Relaxed structures: Fm-3m Pd(111) on P41212 TeO2(101)

13 cells of Pd(111) on 2 of TeO2(101), with [13-4] along [010]; the film is strained by +4.3% and −3.9% in the plane and +0.1% along its normal. The learned potential PET-MAD placed the film on the substrate, for up to three pairs of terminations. DFT then relaxed up to 6 Å on each side of the interface, with the rest of the substrate held and the rest of the film rigid, and the same atoms of each slab alone.

The strained slab of Fm-3m Pd(111) alone (Pd78), relaxed in r2SCAN+rVV10:
78
Lattice="-9.5518 0 0 -4.7759 -8.9761 0 0 0 25.6" pbc="T T F"
Pd -10.841 -8.643 7.226
Pd -13.412 -7.948 7.226
Pd -6.432 -7.258 7.228
Pd -9.005 -6.569 7.227
Pd -11.576 -5.875 7.227
Pd -4.597 -5.187 7.227
Pd -7.169 -4.498 7.228
Pd -9.74 -3.805 7.225
Pd -2.76 -3.117 7.227
Pd -5.331 -2.426 7.228
Pd -7.903 -1.738 7.228
Pd -0.923 -1.043 7.227
Pd -3.494 -0.353 7.225
Pd -6.702 -8.789 9.475
Pd -9.272 -8.1 9.473
Pd -11.842 -7.41 9.472
Pd -4.863 -6.719 9.475
Pd -7.436 -6.027 9.475
Pd -10.008 -5.337 9.473
Pd -3.029 -4.647 9.475
Pd -5.6 -3.956 9.475
Pd -8.172 -3.267 9.475
Pd -10.744 -2.576 9.475
Pd -3.764 -1.884 9.474
Pd -6.335 -1.194 9.475
Pd -8.906 -0.504 9.473
Pd -12.123 -8.952 11.692
Pd -5.144 -8.264 11.693
Pd -7.715 -7.572 11.693
Pd -10.287 -6.882 11.692
Pd -3.307 -6.191 11.693
Pd -5.878 -5.5 11.693
Pd -8.449 -4.81 11.693
Pd -11.021 -4.12 11.694
Pd -4.04 -3.428 11.693
Pd -6.613 -2.738 11.693
Pd -9.184 -2.048 11.693
Pd -2.204 -1.358 11.693
Pd -4.776 -0.667 11.693
Pd -10.573 -8.432 13.914
Pd -13.144 -7.742 13.914
Pd -6.164 -7.051 13.914
Pd -8.736 -6.361 13.914
Pd -11.307 -5.67 13.914
Pd -4.327 -4.98 13.914
Pd -6.899 -4.289 13.914
Pd -9.47 -3.599 13.914
Pd -2.49 -2.908 13.914
Pd -5.062 -2.218 13.914
Pd -7.634 -1.527 13.914
Pd -0.653 -0.837 13.914
Pd -3.225 -0.146 13.914
Pd -6.453 -8.589 16.128
Pd -9.024 -7.899 16.128
Pd -11.596 -7.209 16.128
Pd -4.616 -6.518 16.128
Pd -7.188 -5.828 16.128
Pd -9.759 -5.137 16.128
Pd -2.779 -4.447 16.128
Pd -5.351 -3.756 16.128
Pd -7.922 -3.066 16.128
Pd -10.494 -2.375 16.128
Pd -3.514 -1.685 16.128
Pd -6.085 -0.994 16.128
Pd -8.657 -0.304 16.128
Pd -11.885 -8.736 18.375
Pd -4.905 -8.046 18.375
Pd -7.476 -7.355 18.375
Pd -10.048 -6.665 18.375
Pd -12.62 -5.974 18.375
Pd -5.64 -5.284 18.375
Pd -8.211 -4.593 18.375
Pd -10.783 -3.903 18.375
Pd -3.803 -3.212 18.375
Pd -6.374 -2.522 18.375
Pd -8.946 -1.831 18.375
Pd -1.966 -1.141 18.375
Pd -4.537 -0.451 18.375
